Relaxed structures from a DFT study of interstitial H in amorphous In-Ga-Zn oxide (In:Ga:Zn = 2:1:2)

They can include metastable forms and reference structures, such as a clean host or a free molecule. Learned potentials proposed many of the starting structures, and made any amorphous part.

A periodic cell (Ga14HIn28O91Zn28, charge -1), relaxed in HSE06:
162
Lattice="12.7228 0 0 0 12.7228 0 0 0 12.7228" pbc="T T T"
Zn 5.866 5.704 0.041
O 4.937 9.165 0.188
In 8.035 3.704 0.303
Zn 0.936 6.76 0.306
Ga 4.753 11.166 0.321
O 5.277 0.643 0.399
Ga 1.899 12.584 0.371
O 12.466 2.571 0.511
O 3.244 3.839 0.501
Zn 9.042 0.938 0.634
In 8.532 6.985 0.571
O 7.759 9.156 0.582
Ga 1.569 2.84 0.654
Zn 1.438 9.607 0.689
O 2.95 11.112 0.652
O 6.044 3.902 0.796
O 7.943 12.087 0.852
Ga 11.405 12.228 1.036
O 12.405 8.14 1.119
O 9.266 5.082 1.175
O 10.512 10.567 1.242
O 2.494 1.341 1.272
In 4.619 2.442 1.291
O 0.449 12.026 1.392
O 6.56 6.764 1.541
Ga 8.645 10.54 1.453
O 2.218 6.779 1.742
O 7.901 2.084 1.837
O 10.484 0.754 2.019
Zn 3.014 5.081 2.001
In 5.912 8.778 2.009
O 5.435 11.036 2.07
In 6.499 0.246 2.19
Zn 11.621 2.391 2.221
O 1.509 3.828 2.357
O 9.644 7.581 2.379
Ga 11.489 7.837 2.655
O 1.768 9.523 2.697
Zn 3.553 10.686 2.916
Zn 1.096 0.047 3.058
In 9.866 5.393 3.1
Ga 2.621 7.894 3.097
O 5.054 1.602 3.175
O 4.296 5.413 3.332
O 8.675 10.35 3.293
O 4.236 8.768 3.399
O 10.493 3.425 3.452
O 11.756 6.223 3.451
In 6.267 5.944 3.552
O 0.183 1.688 3.677
In 8.848 2.025 3.697
O 6.812 8.084 3.796
Zn 10.549 10.837 3.788
Zn 8.699 8.398 3.92
O 2.685 12.09 3.894
O 7.522 0.363 3.995
Ga 1.303 3.137 3.992
O 11.645 9.127 3.966
O 12.216 11.805 3.991
Zn 0.66 10.234 4.119
O 8.092 5.249 4.157
Zn 3.59 0.971 4.46
O 2.12 7.12 4.73
Zn 0.291 6.121 4.902
Zn 6.001 2.061 5.053
In 7.836 11.429 5.141
O 2.495 2.467 5.213
O 0.363 4.21 5.186
Zn 3.647 5.584 5.156
O 5.963 10.582 5.189
In 11.961 0.676 5.299
O 10.122 1.485 5.263
Zn 11.218 3.437 5.367
In 5.552 8.497 5.426
O 7.761 2.756 5.494
H 4.021 3.275 5.602
O 4.92 3.66 5.598
O 5.429 6.389 5.594
O 9.406 7.757 5.569
O 9.761 10.755 5.645
O 4.852 0.69 6.002
Zn 8.358 4.598 6.001
In 11.128 8.778 6.002
O 0.849 10.017 6.047
O 12.592 7.32 6.413
In 1.907 8.319 6.471
In 4.56 11.279 6.489
O 10.202 4.505 6.556
Zn 8.807 1.671 6.745
O 3.886 9.141 6.681
O 2.634 5.147 6.825
O 12.339 2.233 6.931
In 1.397 3.412 7.005
Zn 8.267 7.372 7.02
O 11.844 12.345 7.033
O 8.09 12.571 7.023
In 5.595 5.023 7.335
O 6.697 8.571 7.263
O 2.91 12.107 7.36
O 7.67 5.631 7.578
In 9.977 11.426 7.632
In 0.979 11.509 7.565
In 4.027 1.146 7.93
O 10.851 9.527 7.885
Zn 12.642 6.653 8.221
O 9.882 1.992 8.346
In 10.77 3.914 8.431
O 0.047 4.728 8.39
O 4.566 6.582 8.412
O 1.759 7.528 8.44
O 5.521 11.146 8.394
Ga 11.722 1.165 8.482
O 2.501 2.4 8.513
Ga 2.865 5.996 8.453
In 4.965 8.589 8.602
Ga 7.063 12.282 8.616
O 5.971 1.162 8.741
Zn 7.685 9.158 8.94
O 0.654 0.425 9.034
O 9.003 7.657 9.026
O 8.37 10.902 8.983
Zn 6.078 3.196 9.116
O 0.607 10.374 9.203
O 10.781 12.421 9.374
Ga 10.478 8.716 9.464
O 7.867 3.645 9.639
In 8.208 5.691 9.746
O 2.389 5.115 9.942
O 11.964 7.608 9.864
Zn 4.122 11.161 9.889
O 3.666 0.341 10.029
O 11.866 2.607 9.983
O 10.27 5.212 9.981
O 3.523 9.319 9.999
Ga 1.989 1.242 10.11
Zn 8.752 2.028 10.079
O 6.381 8.51 10.165
In 1.396 8.835 10.209
O 7.768 0.322 10.372
In 0.61 4.114 10.363
In 12.427 11.712 10.587
Zn 9.334 11.79 10.608
O 10.281 10.004 10.787
O 5.192 2.825 10.853
In 5.65 0.788 11.007
Ga 11.224 6.298 11.08
In 3.752 4.22 11.197
O 1.903 2.764 11.308
O 5.525 11.334 11.38
O 1.266 0.119 11.457
O 4.413 6.129 11.697
Zn 3.905 7.958 11.738
Zn 6.527 9.521 11.717
Zn 11.308 1.991 11.779
O 12.707 5.527 11.815
O 7.652 5.72 11.775
O 0.23 10.115 11.897
O 9.309 2.339 12.004
O 10.181 7.433 12.049
O 1.979 8.118 12.037
O 10.993 12.689 12.011
In 11.188 9.212 12.491

A periodic cell (Ga14In28O91Zn28), relaxed in r2SCAN:
161
Lattice="12.7228 0 0 0 12.7228 0 0 0 12.7228" pbc="T T T"
O 4.965 9.1 0.119
In 8.144 3.743 0.187
Ga 4.685 10.996 0.238
O 6.126 3.932 0.293
O 5.312 0.994 0.381
Zn 1.02 6.725 0.366
Ga 1.851 12.575 0.374
Zn 9.058 0.955 0.542
O 12.496 2.579 0.511
O 7.75 9.168 0.547
O 3.301 3.777 0.555
In 8.572 7.018 0.588
O 2.921 11.099 0.638
Ga 1.63 2.823 0.712
Zn 1.389 9.634 0.694
O 7.973 12.098 0.773
O 12.463 8.127 1.133
Ga 11.404 12.259 1.09
O 9.291 5.103 1.186
O 10.51 10.586 1.297
Ga 8.635 10.551 1.428
O 0.43 11.919 1.4
O 2.286 1.248 1.469
O 6.551 6.74 1.489
In 4.947 2.818 1.558
O 2.407 6.763 1.749
O 7.886 2.139 1.762
In 6.46 0.245 2.028
O 10.463 0.831 2.034
In 5.93 8.76 1.978
O 5.405 11.03 1.984
Zn 3.108 5.063 2.119
Zn 11.705 2.455 2.231
O 1.478 3.932 2.35
O 9.664 7.602 2.378
Ga 11.523 7.828 2.664
O 1.801 9.605 2.669
Zn 3.541 10.765 2.872
Zn 1.181 0.155 2.98
O 4.722 4.488 3.018
In 9.876 5.394 3.135
Ga 2.568 7.957 3.102
O 5.15 1.536 3.224
O 8.64 10.314 3.265
In 6.267 5.828 3.445
O 11.773 6.202 3.443
O 4.24 8.771 3.374
O 10.533 3.422 3.451
In 8.944 1.928 3.569
Zn 10.57 10.825 3.709
O 0.283 1.752 3.759
O 6.811 8.009 3.775
O 7.52 0.298 3.9
Zn 8.692 8.371 3.922
O 11.696 9.164 3.91
O 12.224 11.852 3.927
Ga 1.351 3.261 4.006
O 2.717 12.133 3.956
Zn 0.685 10.305 4.086
O 8.102 5.283 4.212
Zn 3.591 1.092 4.386
O 1.916 7.267 4.655
Zn 0.288 6.143 4.913
Zn 6.235 1.58 4.972
O 2.807 2.827 5.078
In 7.852 11.352 5.073
O 10.124 1.453 5.231
O 0.351 4.229 5.236
O 5.958 10.527 5.213
In 11.983 0.665 5.288
O 5.112 6.222 5.261
In 5.4 8.451 5.272
O 7.741 2.663 5.407
Zn 11.217 3.422 5.363
O 9.542 7.813 5.517
O 9.816 10.775 5.587
Zn 3.973 4.376 5.661
O 4.812 0.706 5.952
Zn 8.324 4.448 5.975
In 11.261 8.904 5.987
O 0.723 9.997 6.045
In 4.463 11.305 6.389
O 10.17 4.474 6.548
O 12.552 7.294 6.465
In 1.852 8.276 6.472
O 3.825 9.142 6.632
Zn 8.817 1.628 6.697
O 12.3 2.249 6.947
O 2.58 5.165 6.895
Zn 8.583 7.31 6.996
O 11.799 12.361 7.046
O 8.045 12.535 6.952
In 1.277 3.521 7.117
O 5.289 3.877 7.114
In 5.829 5.914 7.211
O 6.563 8.135 7.156
O 2.85 12.162 7.309
O 7.835 5.615 7.56
In 9.925 11.435 7.606
In 0.939 11.5 7.576
In 3.98 1.219 7.893
O 10.774 9.536 7.891
O 9.841 1.972 8.317
Zn 12.621 6.679 8.27
O 5.433 11.045 8.333
In 10.753 3.897 8.44
Ga 11.681 1.145 8.482
O 2.405 2.396 8.505
O 0.007 4.758 8.462
Ga 2.853 5.981 8.521
O 1.753 7.531 8.483
O 5.959 1.098 8.588
O 4.521 6.695 8.572
In 4.862 8.772 8.592
Ga 6.987 12.226 8.552
Zn 6.129 3.142 8.724
Zn 7.646 9.049 8.796
O 8.271 10.825 8.906
O 9.028 7.643 8.989
O 0.606 0.402 9.052
O 0.5 10.344 9.185
O 10.694 12.416 9.388
O 7.807 3.648 9.506
Ga 10.473 8.752 9.494
In 8.273 5.679 9.74
O 11.95 7.632 9.899
Zn 4.061 11.239 9.916
O 3.655 0.388 9.994
Zn 8.695 2.012 10.004
O 11.86 2.588 9.973
O 2.386 5.091 10.006
O 10.3 5.178 10.044
O 3.454 9.412 10.048
Ga 1.955 1.242 10.112
O 6.351 8.562 10.089
In 1.338 8.846 10.243
O 7.713 0.309 10.306
O 5.075 2.878 10.379
In 0.61 4.095 10.439
Zn 9.219 11.748 10.567
In 12.363 11.715 10.594
O 10.213 10.027 10.826
In 5.609 0.936 11.007
Ga 11.256 6.303 11.123
In 3.794 4.177 11.259
O 1.272 0.072 11.439
O 1.914 2.722 11.355
O 5.508 11.403 11.385
O 4.408 6.144 11.627
Zn 6.572 9.542 11.65
O 7.741 5.821 11.726
Zn 3.86 7.936 11.702
Zn 11.345 1.982 11.777
O 9.338 2.336 11.893
O 0.009 5.537 11.877
O 0.209 10.101 11.873
O 10.199 7.458 12.051
O 1.97 8.121 12.075
O 10.991 12.716 12.06
In 11.186 9.225 12.534
Zn 5.94 5.82 12.589
